Relaxed structures from a DFT study of interstitial H near the interface of HfO2/SiO2 on Si0.75Ge0.25(001) strained to Si

They can include metastable forms and reference structures, such as a clean host or a free molecule. Learned potentials proposed many of the starting structures, and made any amorphous part.

A periodic cell (Ge22H5Hf33O130Si100, charge -1), relaxed in r2SCAN:
290
Lattice="10.8885 0 0 0 10.8885 0 1.0626 -0.3853 38.1647" pbc="T T T"
O 2.854 2.757 0.04
O 8.299 8.143 0.091
Si 4.049 3.867 0.218
Si 9.472 9.27 0.199
Si 1.608 1.744 0.331
Si 1.995 7.06 0.307
Si 4.073 9.384 0.291
Si 7.204 6.985 0.409
Si 7.504 1.808 0.499
Si 9.151 3.571 0.495
Si 0.236 8.145 1.492
Ge 2.833 0.054 1.55
Si 8.524 0.054 1.635
Si 5.674 2.789 1.599
Si 3.069 5.498 1.639
Ge 5.593 8.18 1.647
Ge 8.311 5.395 1.739
Ge 0.081 2.754 1.77
Si 4.307 1.388 2.935
Ge 1.562 4.213 3.014
Si 9.815 6.794 2.969
Si 1.514 9.511 2.964
Ge 7.049 9.606 2.978
Si 6.918 4.094 3.137
Si 4.346 6.778 3.111
Si 9.774 1.293 3.184
Si 5.659 0.069 4.34
Si 2.894 8.154 4.332
Ge 2.939 2.733 4.366
Si 8.353 2.722 4.43
Si 0.198 5.508 4.444
Ge 8.406 8.146 4.367
Si 5.665 5.473 4.529
Si 0.272 10.842 4.473
H 3.051 10.759 4.71
Si 4.068 9.765 5.578
Si 1.606 1.354 5.803
Si 6.99 1.372 5.758
Si 4.256 4.112 5.79
Si 9.725 4.109 5.791
Si 1.571 6.847 5.761
Si 9.741 9.531 5.777
Si 7.014 6.859 5.858
Si 0.207 2.743 7.144
Ge 5.607 2.716 7.148
Si 5.575 8.279 7.076
Ge 8.352 0.002 7.152
Si 2.941 0.079 7.245
Ge 2.914 5.492 7.178
Si 8.4 5.491 7.17
Ge 11.078 8.162 7.172
Si 9.736 1.384 8.524
Si 1.536 4.112 8.547
Ge 6.992 4.131 8.54
Si 4.345 6.858 8.517
Si 6.974 9.514 8.535
Si 4.296 1.39 8.627
Si 9.722 6.813 8.599
Ge 1.56 9.573 8.581
Si 5.701 0.026 9.936
Si 11.019 0.013 9.926
Ge 8.352 2.707 9.948
Si 2.943 2.817 9.917
Si 5.619 5.486 9.936
Si 11.095 5.459 9.95
Si 8.349 8.202 9.934
Ge 2.97 8.167 9.957
Si 1.55 1.404 11.138
Si 9.699 4.121 11.283
Si 1.561 6.813 11.334
Si 6.981 6.838 11.281
Si 4.368 9.569 11.289
Si 7 1.347 11.401
Si 4.306 4.133 11.366
Si 9.681 9.551 11.36
Ge 2.953 0.112 12.514
Ge 11.052 2.668 12.55
Si 2.971 5.541 12.717
Ge 8.329 5.484 12.689
Si 11.092 8.19 12.684
Si 8.331 -0.016 12.811
Si 5.653 2.736 12.763
Ge 5.677 8.196 12.75
Ge 1.557 4.076 13.898
Si 1.64 9.601 13.887
Si 4.283 1.336 14.084
Si 9.765 1.327 14.076
Si 9.738 6.855 14.081
Si 6.98 4.108 14.158
Si 4.233 6.917 14.195
Ge 7.025 9.528 14.358
Si 2.635 2.502 15.238
Si 10.909 5.218 15.24
Si 0.542 0.183 15.31
Si 8.705 2.979 15.324
Si 5.839 5.761 15.449
Si 3.253 8.773 15.362
Si 5.046 10.422 15.412
Si 8.244 7.836 15.628
O 1.567 1.377 15.771
O 9.808 4.11 15.825
O 7.059 6.749 15.913
H 0.783 5.829 16.351
O 3.071 3.3 16.591
O 8.161 2.208 16.668
O 11.179 10.25 16.723
H 5.28 -0.036 16.823
O 2.466 8.646 16.84
O 5.118 5.398 16.876
O 8.892 8.075 17.134
Si 1.266 9.362 17.684
Si 2.593 3.379 18.128
O 6.466 3.544 18.096
Si 7.856 2.715 18.167
O 1.066 3.969 18.246
O 10.026 5.907 18.183
Si 5.307 4.654 18.282
Si 9.78 7.499 18.365
O 11.211 8.252 18.398
O 9.223 3.461 18.674
O 2.685 1.905 18.765
O 3.82 4.224 18.808
Si 10.5 4.484 18.812
O 1.953 10.261 18.85
O 7.462 1.486 19.122
O 5.935 5.587 19.457
Si 2.059 0.753 19.687
O 8.996 7.738 19.802
O 11.446 1.275 20.056
O 6.663 10.066 20.148
Si 7.529 0.542 20.414
O 10.728 4.724 20.389
O 9.121 0.245 20.622
O 2.917 0.563 21.043
Si 6.379 5.185 20.962
Si 10.386 1.026 21.222
O 7.824 4.529 21.241
Si 9.189 7.985 21.393
Hf 5.994 8.79 21.469
O 5.278 4.15 21.596
O 6.376 6.653 21.678
O 7.062 1.211 21.803
O 3.243 5.749 21.825
O 10.355 8.948 21.765
Hf 9.711 4.456 21.986
O 4.143 8.222 22.048
O 10.024 2.409 22.07
O 9.317 6.573 22.247
O 7.847 8.563 22.223
O 2.844 3.133 22.328
Si 3.881 4.356 22.349
O 1.543 7.689 22.314
O 11.047 0.275 22.502
Si 3.006 7.176 22.532
O 5.389 10.266 22.735
Hf 3.139 1.024 22.947
O 11.285 4.805 23.309
Hf 0.688 9.227 23.292
Hf 7.575 6.625 23.495
O 2.581 9.945 23.454
Hf 6.572 0.841 23.69
O 4.895 1.947 23.742
O 1.585 1.805 23.899
O 3.833 4.591 24.008
O 6.463 4.996 23.979
Hf 10.429 1.53 24.122
O 8.852 4.854 24.116
O 8.402 1.969 24.167
O 3.339 7.196 24.208
O 5.873 7.603 24.207
Hf 1.84 3.819 24.334
Hf 4.435 9.183 24.285
O 11.456 7.818 24.824
Hf 10.423 6.023 24.894
O 8.723 7.443 24.949
O 10.628 10.59 24.895
O 6.216 10.137 25.049
Hf 5.033 5.91 25.144
O 3.712 0.325 25.219
Hf 7.496 3.595 25.172
O 10.993 3.063 25.419
O 1.373 5.47 25.627
O 6.574 1.66 25.703
Hf 4.535 2.185 25.88
O 2.712 3 26.058
O 5.581 3.999 26.088
Hf 2.151 7.305 26.171
O 3.711 8.761 26.19
O 6.695 6.258 26.482
O 3.753 6.01 26.666
O 8.595 9.758 26.682
O 9.784 5.983 26.768
Hf 6.811 -0.256 26.915
Hf 8.292 7.574 26.944
O 1.45 0.762 27.004
O 1.276 9.107 27.028
Hf 10.515 10.406 26.951
O 7.991 3.745 27.062
Hf 3.014 10.46 27.066
O 9.917 1.439 27.189
Hf 0.934 2.701 27.318
O 4.688 0.875 27.509
O 6.484 8.805 27.713
Hf 6.505 4.902 28.051
O 1.945 6.894 28.23
O 9.966 7.934 28.178
O 7.262 1.121 28.347
O 10.384 3.901 28.356
Hf 8.872 2.482 28.537
O 2.235 3.779 28.474
O 4.9 3.656 28.61
Hf 3.374 5.458 28.654
O 8.016 6.162 28.706
Hf 9.949 5.84 28.912
O 5.22 6.375 29.004
O 2.764 9.712 29.028
O 10.613 10.322 29.031
Hf 0.827 8.498 29.139
Hf 5.593 1.867 29.364
O 0.917 1.854 29.498
Hf 5.756 8.316 29.547
O 7.296 3.458 29.558
O 5.408 10.477 29.819
O 3.721 1.496 30.044
O 11.066 6.918 30.265
O 9.275 1.869 30.427
Hf 2.349 2.956 30.357
O 2.899 5.096 30.535
O 7.373 8.191 30.52
Hf 10.893 0.476 30.745
Hf 3.605 10.353 30.682
O 9.532 4.656 30.884
O 4.394 8.458 31.04
O 0.904 9.346 31.044
O 5.841 2.495 31.388
Hf 7.922 3.232 31.556
O 1.938 0.841 31.751
O 1.043 3.671 31.804
Si 10.566 4.488 32.108
Si 7.703 8.385 32.092
O 3.49 3.362 32.222
O 7.061 4.918 32.216
O 9.164 7.82 32.346
Hf 11.157 7.853 32.307
O 9.87 0.082 32.43
O 2.384 7.195 32.411
O 7.457 9.933 32.462
Hf 2.504 5.167 32.622
Si 4.823 2.584 32.667
O 7.791 1.684 32.768
O 11.226 5.796 32.774
O 3.197 9.82 32.849
O 6.489 7.574 32.904
O 4.253 1.093 33.015
Si 8.396 0.23 33.079
Si 2.737 0.459 33.144
O 4.713 5.927 33.088
Hf 4.042 7.934 33.123
O 9.735 3.572 33.198
Si 6.363 5.92 33.242
O 5.434 3.302 33.993
O 11.179 8.714 34.082
O 1.911 0.765 34.457
O 2.432 5.178 34.575
O 7.174 5.82 34.649
O 8.246 0.05 34.697
Si 9.963 3.419 34.87
O 3.401 7.588 34.966
O 11.493 2.869 35.185
O 3.473 2.53 35.448
O 8.765 2.491 35.389
O 9.626 4.901 35.397
O 9.243 7.454 35.372
Si 5.1 2.786 35.529
Si 10.739 8.126 35.519
Si 1.942 1.948 35.584
Si 8.476 6.046 35.616
Si 2.424 6.426 35.607
Si 7.789 1.224 35.717
O 6.177 1.549 35.653
O 11.801 6.954 35.852
O 5.434 3.792 36.762
O 10.808 9.201 36.756
O 1.851 1.264 37.04
O 2.831 5.857 37.068
O 7.866 5.967 37.111
O 8.123 0.767 37.212
H 5.794 9.559 37.243
H 10.695 3.612 37.33
O 4.027 7.895 37.965

A periodic cell (Ge22H5Hf33O130Si100, charge +1), relaxed in HSE06:
290
Lattice="10.8885 0 0 0 10.8885 0 1.0626 -0.3853 38.1647" pbc="T T T"
O 2.856 2.742 0.12
Si 4.057 3.841 0.217
O 8.325 8.136 0.169
Si 9.496 9.26 0.191
Si 1.598 1.737 0.329
Si 2.009 7.053 0.279
Si 4.078 9.389 0.273
Si 7.219 6.977 0.397
Si 7.51 1.796 0.484
Si 9.144 3.564 0.495
Ge 2.832 0.049 1.54
Si 0.255 8.126 1.493
Si 8.547 0.052 1.617
Si 5.688 2.769 1.61
Si 3.074 5.487 1.615
Ge 5.596 8.176 1.618
Ge 8.307 5.383 1.74
Ge 0.07 2.747 1.768
Si 4.295 1.371 2.926
Ge 7.058 9.6 2.932
Ge 1.564 4.209 2.99
Si 9.825 6.78 2.955
Si 1.52 9.52 2.959
Si 6.922 4.08 3.136
Si 4.355 6.769 3.079
Si 9.774 1.286 3.178
Si 5.676 0.067 4.319
Si 2.886 8.134 4.31
Ge 8.419 8.151 4.338
Ge 2.95 2.743 4.351
Si 8.351 2.708 4.427
Si 0.206 5.5 4.434
Si 5.66 5.461 4.513
Si 0.257 10.826 4.472
Si 4.505 9.325 5.534
Si 1.539 1.419 5.778
Si 6.985 1.37 5.766
Si 4.257 4.113 5.787
Si 9.729 4.101 5.779
Si 1.565 6.843 5.765
Si 7.076 6.801 5.812
Si 9.733 9.52 5.775
H 3.654 10.207 6.552
Ge 8.361 0.007 7.143
Ge 5.611 2.731 7.14
Si 11.071 2.757 7.175
Ge 2.902 5.478 7.168
Si 8.419 5.463 7.181
Si 5.712 8.141 7.183
Ge 11.055 8.146 7.164
Si 2.729 0.279 7.422
Si 9.721 1.383 8.54
Si 4.302 6.821 8.549
Si 1.528 4.12 8.561
Ge 6.991 4.13 8.553
Si 9.714 6.806 8.611
Ge 1.494 9.541 8.619
Si 7.006 9.552 8.566
Si 4.317 1.45 8.663
Si 2.925 2.842 9.948
Si 5.684 0.028 9.954
Si 10.989 0.024 9.959
Ge 8.344 2.711 9.965
Si 5.62 5.482 9.954
Si 11.084 5.459 9.962
Ge 2.967 8.181 9.978
Si 8.347 8.194 9.951
Si 1.539 1.409 11.15
Si 9.692 4.125 11.296
Si 1.549 6.814 11.34
Si 6.973 6.841 11.295
Si 4.367 9.573 11.311
Si 6.989 1.352 11.414
Si 4.301 4.146 11.388
Si 9.662 9.55 11.382
Ge 2.947 0.119 12.52
Ge 11.04 2.669 12.562
Ge 8.32 5.486 12.7
Si 2.966 5.558 12.726
Si 11.081 8.188 12.689
Si 8.312 -0.016 12.821
Si 5.645 2.741 12.773
Ge 5.677 8.198 12.765
Ge 1.551 4.087 13.892
Si 1.632 9.602 13.877
Si 4.273 1.342 14.088
Si 9.751 1.324 14.077
Si 9.727 6.859 14.083
Si 6.97 4.112 14.164
Si 4.227 6.926 14.204
Ge 7.018 9.53 14.371
Si 2.624 2.513 15.239
Si 10.898 5.22 15.237
Si 0.531 0.179 15.302
Si 8.689 2.973 15.326
Si 3.243 8.782 15.358
Si 5.036 10.428 15.409
Si 5.828 5.762 15.461
Si 8.243 7.837 15.642
O 1.55 1.383 15.717
O 9.793 4.109 15.774
O 7.054 6.754 15.874
H 0.773 5.827 16.344
O 3.041 3.309 16.581
O 8.15 2.2 16.653
O 11.181 10.247 16.698
H 5.277 -0.029 16.814
O 2.459 8.655 16.816
O 5.112 5.406 16.873
O 8.892 8.073 17.126
Si 1.265 9.369 17.682
O 6.454 3.54 18.04
Si 2.573 3.387 18.129
Si 7.843 2.717 18.16
O 1.053 3.986 18.228
O 10.033 5.915 18.158
Si 5.303 4.647 18.282
Si 9.782 7.5 18.371
O 11.21 8.255 18.369
O 9.209 3.48 18.624
O 2.657 1.908 18.74
O 3.812 4.222 18.784
Si 10.487 4.492 18.811
O 1.958 10.273 18.822
O 7.449 1.497 19.113
O 5.942 5.566 19.447
Si 2.051 0.759 19.683
O 9.006 7.744 19.792
O 11.435 1.258 20.043
O 6.652 10.07 20.125
Si 7.517 0.541 20.404
O 10.701 4.72 20.378
O 9.111 0.253 20.592
O 2.917 0.575 21.022
Si 6.372 5.185 20.967
Si 10.373 1.023 21.212
O 7.81 4.525 21.238
Si 9.184 7.983 21.392
Hf 5.985 8.795 21.456
O 5.263 4.161 21.589
O 6.368 6.657 21.661
O 7.057 1.203 21.791
O 3.234 5.757 21.826
O 10.35 8.939 21.767
Hf 9.695 4.455 21.994
O 4.144 8.223 22.035
O 10.018 2.407 22.052
O 9.301 6.568 22.23
O 7.839 8.558 22.202
O 2.842 3.144 22.327
O 1.548 7.705 22.305
Si 3.873 4.368 22.352
O 11.025 0.272 22.491
Si 3.006 7.187 22.528
O 5.398 10.257 22.733
Hf 3.128 1.032 22.937
O 11.265 4.801 23.306
Hf 0.69 9.231 23.287
O 2.584 9.956 23.439
Hf 7.564 6.633 23.489
Hf 6.568 0.843 23.683
O 4.881 1.934 23.733
O 1.573 1.815 23.874
O 3.828 4.599 24.005
O 6.459 5.004 23.982
Hf 10.425 1.537 24.108
O 8.843 4.859 24.101
O 8.394 1.979 24.158
O 3.338 7.208 24.2
O 5.867 7.603 24.206
Hf 1.833 3.825 24.331
Hf 4.432 9.189 24.284
O 11.452 7.822 24.816
Hf 10.415 6.027 24.886
O 8.719 7.434 24.942
O 10.632 10.606 24.89
O 6.21 10.148 25.048
Hf 5.03 5.911 25.147
O 3.702 0.325 25.223
Hf 7.487 3.601 25.172
O 10.994 3.059 25.413
O 1.365 5.477 25.612
O 6.564 1.669 25.685
Hf 4.527 2.183 25.865
O 2.702 3 26.046
O 5.573 4.001 26.089
Hf 2.145 7.309 26.164
O 3.699 8.767 26.182
O 6.69 6.257 26.485
O 3.743 6.019 26.665
O 8.601 9.757 26.676
O 9.777 5.985 26.762
Hf 6.818 -0.257 26.909
Hf 8.291 7.571 26.939
Hf 10.519 10.419 26.942
O 1.449 0.764 27.015
O 1.271 9.111 27.028
O 7.975 3.742 27.068
Hf 3.011 10.462 27.066
O 9.922 1.447 27.197
Hf 0.927 2.702 27.31
O 4.682 0.889 27.505
O 6.501 8.808 27.717
Hf 6.501 4.907 28.053
O 1.929 6.887 28.222
O 9.966 7.919 28.177
O 7.253 1.125 28.338
O 10.377 3.9 28.359
Hf 8.864 2.485 28.532
O 2.233 3.772 28.475
O 4.899 3.665 28.625
Hf 3.368 5.457 28.644
O 8.016 6.159 28.704
Hf 9.948 5.845 28.897
O 5.207 6.384 29.002
O 2.763 9.7 29.026
O 10.614 10.315 29.024
Hf 0.824 8.498 29.126
Hf 5.587 1.867 29.352
O 0.915 1.853 29.519
Hf 5.766 8.319 29.544
O 7.288 3.449 29.565
O 5.394 10.463 29.8
O 3.726 1.49 30.059
O 11.055 6.924 30.27
O 9.256 1.852 30.424
Hf 2.352 2.954 30.353
O 2.887 5.092 30.532
O 7.377 8.203 30.532
Hf 10.886 0.47 30.734
Hf 3.6 10.347 30.673
O 9.536 4.624 30.917
O 0.903 9.342 31.036
O 4.41 8.463 31.054
O 5.854 2.468 31.401
Hf 7.923 3.217 31.548
O 1.943 0.826 31.761
O 1.064 3.667 31.82
Si 10.583 4.473 32.124
Si 7.713 8.395 32.096
O 3.511 3.372 32.215
O 7.075 4.9 32.247
Hf 11.158 7.842 32.281
O 9.88 0.078 32.434
O 2.397 7.195 32.417
O 9.17 7.834 32.363
O 7.462 9.937 32.484
Hf 2.515 5.169 32.603
Si 4.827 2.578 32.663
O 7.818 1.693 32.805
O 11.24 5.791 32.77
O 6.508 7.573 32.912
O 3.217 9.822 32.86
Si 8.413 0.23 33.08
Si 2.742 0.453 33.145
O 4.246 1.107 33.051
O 4.735 5.934 33.102
Hf 4.059 7.935 33.107
O 9.784 3.561 33.24
Si 6.381 5.924 33.244
O 5.427 3.29 34.006
O 11.2 8.686 34.087
O 1.922 0.762 34.467
O 2.44 5.177 34.573
O 8.274 0.043 34.708
O 7.192 5.828 34.662
Si 9.989 3.409 34.889
O 3.427 7.591 34.977
O 11.512 2.862 35.252
O 8.807 2.477 35.441
O 9.634 4.881 35.443
O 9.274 7.438 35.417
O 3.49 2.505 35.511
Si 5.114 2.761 35.523
Si 10.771 8.107 35.513
Si 1.957 1.932 35.589
Si 8.494 6.036 35.611
Si 2.451 6.429 35.583
Si 7.813 1.217 35.706
O 6.202 1.542 35.667
O 11.839 6.96 35.899
O 5.447 3.748 36.788
O 10.822 9.183 36.771
O 1.866 1.236 37.056
O 2.861 5.854 37.061
O 7.878 5.971 37.119
O 8.114 0.756 37.223
H 5.793 9.583 37.238
H 10.717 3.626 37.353
O 4.021 7.911 37.987

A periodic cell (Ge22H5Hf33O130Si100, charge +1), relaxed in HSE06:
290
Lattice="10.8885 0 0 0 10.8885 0 1.0626 -0.3853 38.1647" pbc="T T T"
O 2.854 2.781 0.143
Si 4.065 3.872 0.214
O 8.315 8.144 0.181
Si 9.486 9.268 0.203
Si 1.61 1.754 0.333
Si 2.014 7.102 0.259
Si 4.075 9.415 0.283
Si 7.21 6.984 0.404
Si 7.537 1.804 0.471
Si 9.163 3.574 0.496
Si 0.253 8.136 1.501
Ge 2.819 0.063 1.557
Si 8.528 0.054 1.637
Si 5.719 2.79 1.58
Si 3.105 5.563 1.592
Ge 5.585 8.185 1.628
Ge 8.309 5.388 1.739
Ge 0.075 2.737 1.778
Si 4.364 1.352 2.88
Ge 1.532 4.308 2.906
Si 9.812 6.791 2.965
Si 1.52 9.512 2.982
Ge 7.017 9.622 2.965
Si 6.922 4.092 3.141
Si 4.341 6.817 3.121
Si 9.759 1.295 3.195
Ge 3.182 3.005 4.109
Ge 8.378 8.143 4.338
Si 5.62 0.043 4.389
Si 8.339 2.712 4.437
Si 0.2 5.513 4.447
Si 2.909 8.197 4.378
Si 5.665 5.486 4.517
Si 0.187 10.769 4.472
H 2.051 2.032 4.884
Si 6.977 1.365 5.765
Si 4.296 4.149 5.848
Si 9.728 4.091 5.78
Si 7.042 6.829 5.839
Si 1.56 6.859 5.763
Si 4.286 9.54 5.768
Si 9.689 9.474 5.802
Si 1.385 1.165 6.015
Si 2.993 -0.003 7.22
Ge 8.335 -0.008 7.156
Ge 5.615 2.698 7.167
Si 11.033 2.744 7.229
Ge 2.877 5.489 7.184
Si 8.407 5.466 7.181
Ge 11.052 8.13 7.186
Si 5.648 8.188 7.175
Si 4.284 1.374 8.618
Si 9.691 1.353 8.573
Si 1.534 4.098 8.576
Ge 6.991 4.12 8.557
Si 4.306 6.818 8.56
Si 9.711 6.785 8.62
Ge 1.544 9.544 8.574
Si 6.989 9.526 8.581
Si 11.018 -0.005 9.934
Si 2.934 2.789 9.926
Si 5.677 0.018 9.952
Ge 8.325 2.695 9.985
Si 11.079 5.437 9.97
Si 5.617 5.465 9.955
Ge 2.95 8.161 9.981
Si 8.346 8.175 9.955
Si 1.536 1.388 11.146
Si 9.686 4.105 11.304
Si 1.544 6.793 11.346
Si 6.97 6.824 11.297
Si 4.359 9.555 11.306
Si 6.974 1.331 11.424
Si 4.298 4.111 11.372
Si 9.678 9.532 11.367
Ge 2.944 0.101 12.52
Ge 11.038 2.646 12.56
Si 2.966 5.529 12.716
Ge 8.315 5.47 12.704
Si 11.079 8.17 12.692
Si 8.319 -0.038 12.811
Si 5.638 2.724 12.78
Ge 5.67 8.182 12.761
Ge 1.55 4.065 13.887
Si 1.63 9.584 13.879
Si 4.268 1.322 14.091
Si 9.749 1.303 14.075
Si 9.725 6.842 14.085
Si 6.965 4.095 14.167
Si 4.224 6.904 14.197
Ge 7.02 9.511 14.362
Si 2.62 2.494 15.24
Si 10.898 5.201 15.233
Si 0.529 0.162 15.303
Si 8.688 2.955 15.324
Si 3.243 8.761 15.356
Si 5.038 10.406 15.405
Si 5.826 5.748 15.46
Si 8.241 7.822 15.641
O 1.544 1.367 15.722
O 9.794 4.09 15.771
O 7.051 6.74 15.876
H 0.775 5.805 16.34
O 3.038 3.296 16.578
O 8.152 2.184 16.655
O 11.18 10.231 16.701
H 5.28 -0.054 16.81
O 2.461 8.641 16.817
O 5.105 5.397 16.872
O 8.89 8.062 17.125
Si 1.266 9.355 17.682
O 6.457 3.535 18.035
Si 2.572 3.374 18.127
Si 7.843 2.708 18.158
O 1.053 3.975 18.23
O 10.031 5.904 18.156
Si 5.302 4.637 18.28
Si 9.781 7.489 18.369
O 11.211 8.241 18.369
O 9.209 3.469 18.625
O 2.657 1.895 18.737
O 3.813 4.208 18.783
Si 10.487 4.482 18.809
O 1.956 10.26 18.825
O 7.443 1.493 19.115
O 5.939 5.556 19.446
Si 2.05 0.748 19.681
O 9.006 7.734 19.791
O 11.434 1.251 20.043
O 6.651 10.066 20.125
Si 7.516 0.537 20.404
O 10.7 4.714 20.376
O 9.11 0.25 20.591
O 2.914 0.569 21.022
Si 6.37 5.18 20.965
Si 10.371 1.019 21.211
O 7.809 4.523 21.24
Si 9.185 7.978 21.389
Hf 5.984 8.791 21.456
O 5.262 4.157 21.591
O 6.365 6.653 21.66
O 7.057 1.2 21.791
O 3.233 5.755 21.827
O 10.348 8.936 21.765
Hf 9.694 4.452 21.992
O 4.141 8.222 22.037
O 10.017 2.403 22.051
O 9.302 6.565 22.231
O 7.839 8.552 22.199
O 2.84 3.142 22.327
O 1.546 7.702 22.306
Si 3.872 4.365 22.352
O 11.023 0.269 22.491
Si 3.004 7.185 22.529
O 5.399 10.254 22.733
Hf 3.125 1.03 22.935
O 11.263 4.798 23.305
Hf 0.688 9.23 23.285
O 2.582 9.954 23.44
Hf 7.562 6.63 23.487
Hf 6.566 0.841 23.682
O 4.88 1.932 23.731
O 1.571 1.814 23.875
O 3.827 4.596 24.006
O 6.457 5.003 23.983
Hf 10.423 1.536 24.106
O 8.841 4.857 24.102
O 8.393 1.978 24.159
O 3.336 7.206 24.201
O 5.866 7.602 24.203
Hf 1.83 3.824 24.33
Hf 4.431 9.188 24.282
O 11.45 7.822 24.816
Hf 10.413 6.027 24.884
O 8.716 7.433 24.94
O 10.63 10.606 24.891
O 6.207 10.147 25.049
Hf 5.028 5.911 25.146
O 3.7 0.326 25.222
Hf 7.486 3.601 25.172
O 10.992 3.058 25.414
O 1.363 5.477 25.611
O 6.562 1.67 25.685
Hf 4.525 2.184 25.862
O 2.7 3.001 26.047
O 5.572 4.002 26.091
Hf 2.143 7.31 26.164
O 3.696 8.767 26.181
O 6.687 6.26 26.485
O 3.741 6.02 26.665
O 8.6 9.758 26.675
O 9.776 5.988 26.761
Hf 6.818 -0.254 26.907
Hf 8.291 7.572 26.937
Hf 10.518 10.42 26.942
O 1.447 0.766 27.016
O 1.27 9.113 27.027
O 7.974 3.744 27.067
Hf 3.01 10.464 27.063
O 9.921 1.448 27.198
Hf 0.926 2.704 27.31
O 4.679 0.893 27.505
O 6.499 8.812 27.716
Hf 6.5 4.91 28.052
O 1.926 6.889 28.222
O 9.966 7.923 28.176
O 7.25 1.128 28.337
O 10.376 3.903 28.359
Hf 8.862 2.488 28.531
O 2.232 3.775 28.477
O 4.897 3.671 28.628
Hf 3.367 5.461 28.643
O 8.016 6.162 28.702
Hf 9.949 5.85 28.895
O 5.206 6.388 29.002
O 2.762 9.703 29.025
O 10.613 10.318 29.025
Hf 0.823 8.501 29.127
Hf 5.585 1.87 29.35
O 0.915 1.858 29.521
Hf 5.765 8.323 29.543
O 7.287 3.453 29.565
O 5.392 10.468 29.799
O 3.725 1.495 30.061
O 11.052 6.931 30.272
O 9.255 1.857 30.424
Hf 2.352 2.959 30.354
O 2.887 5.097 30.532
O 7.375 8.207 30.532
Hf 10.885 0.475 30.733
Hf 3.597 10.351 30.671
O 9.536 4.629 30.92
O 0.905 9.348 31.037
O 4.408 8.469 31.052
O 5.854 2.473 31.401
Hf 7.923 3.224 31.546
O 1.942 0.834 31.765
O 1.065 3.676 31.822
Si 10.583 4.481 32.126
Si 7.712 8.402 32.095
O 3.512 3.379 32.218
O 7.075 4.907 32.248
Hf 11.158 7.852 32.284
O 9.88 0.082 32.433
O 2.397 7.202 32.416
O 9.17 7.844 32.364
O 7.46 9.946 32.479
Hf 2.515 5.177 32.602
Si 4.828 2.585 32.663
O 7.821 1.702 32.805
O 11.239 5.8 32.772
O 6.509 7.58 32.914
O 3.218 9.83 32.859
Si 8.413 0.237 33.077
Si 2.744 0.462 33.146
O 4.248 1.115 33.056
O 4.735 5.941 33.104
Hf 4.06 7.943 33.103
O 9.788 3.572 33.247
Si 6.382 5.931 33.245
O 5.432 3.296 34.005
O 11.195 8.695 34.093
O 1.927 0.772 34.471
O 2.438 5.187 34.573
O 8.273 0.048 34.704
O 7.193 5.834 34.664
Si 9.995 3.419 34.893
O 3.423 7.604 34.971
O 11.519 2.873 35.258
O 8.816 2.481 35.444
O 9.271 7.445 35.424
O 3.498 2.514 35.516
Si 5.121 2.772 35.522
O 9.633 4.887 35.455
Si 10.768 8.117 35.519
Si 1.964 1.943 35.591
Si 8.492 6.043 35.617
Si 2.45 6.442 35.577
Si 7.821 1.223 35.705
O 6.211 1.556 35.676
O 11.838 6.971 35.902
O 5.449 3.765 36.783
O 10.815 9.188 36.782
O 1.878 1.251 37.061
O 2.869 5.878 37.056
O 7.872 5.98 37.123
O 8.132 0.754 37.218
H 5.806 9.635 37.27
H 10.758 3.641 37.365
O 3.999 7.975 37.954
